Relaxed structures: Cr(110) on CaTiO3(100) (orthorhombic perovskite structure)

The metal film is strained to fit the substrate, and the learned potential PET-MAD placed it. DFT then relaxed the substrate's upper half and the film's two nearest planes, with the rest of the film rigid.

The substrate's slab alone (8 Ca, 24 O and 8 Ti atoms), relaxed in r2SCAN+rVV10:
40
Lattice="0 5.3505 0 -7.6078 0 0 0 0 28.3971" pbc="T T F"
O -7.503 1.726 5.5
O -3.908 1.726 5.5
O -5.705 4.987 6.15
Ca -1.901 2.681 6.242
O -1.902 0.121 6.401
Ti -7.523 0.257 6.456
Ti -3.887 0.257 6.456
Ca -5.705 2.774 6.593
O -3.572 3.74 7.515
O -0.231 3.74 7.515
O -7.314 1.06 8.074
O -4.096 1.06 8.074
Ca -1.902 5.338 8.905
Ti -3.799 2.808 9.105
Ti -0.005 2.808 9.105
O -5.706 3.09 9.055
O -1.902 2.283 9.19
Ca -5.706 0.095 9.478
O -3.496 4.233 10.292
O -0.308 4.233 10.292
O -7.3 1.567 10.773
O -4.112 1.567 10.773
Ca -1.902 2.765 11.549
O -5.706 4.949 11.839
Ti -7.601 0.129 11.94
Ti -3.81 0.129 11.94
O -1.902 0.414 11.99
Ca -5.706 2.659 12.143
O -3.5 3.726 12.961
O -0.305 3.726 12.96
O -7.364 1.044 13.541
O -4.048 1.044 13.541
Ca -1.902 0.079 14.456
O -5.706 2.844 14.6
Ti -3.715 2.913 14.572
Ti -0.09 2.913 14.572
Ca -5.706 5.28 14.804
O -1.902 2.288 14.881
O -3.685 4.371 15.546
O -0.12 4.371 15.546

The strained film alone (24 Cr atoms), relaxed in r2SCAN+rVV10:
24
Lattice="0 5.3505 0 -7.6078 0 0 0 0 28.3971" pbc="T T F"
Cr -6.655 0.16 17.844
Cr -1.583 1.051 17.844
Cr -4.119 1.943 17.844
Cr -6.655 2.835 17.844
Cr -1.583 3.727 17.844
Cr -4.119 4.618 17.844
Cr -2.851 0.16 19.884
Cr -5.387 1.051 19.884
Cr -0.315 1.943 19.884
Cr -2.851 2.835 19.884
Cr -5.387 3.727 19.884
Cr -0.315 4.618 19.884
Cr -6.655 0.16 21.938
Cr -1.583 1.051 21.938
Cr -4.119 1.943 21.938
Cr -6.655 2.835 21.938
Cr -1.583 3.727 21.938
Cr -4.119 4.618 21.938
Cr -2.851 0.16 24.021
Cr -5.387 1.051 24.021
Cr -0.316 1.943 24.021
Cr -2.851 2.835 24.021
Cr -5.387 3.727 24.021
Cr -0.315 4.618 24.021
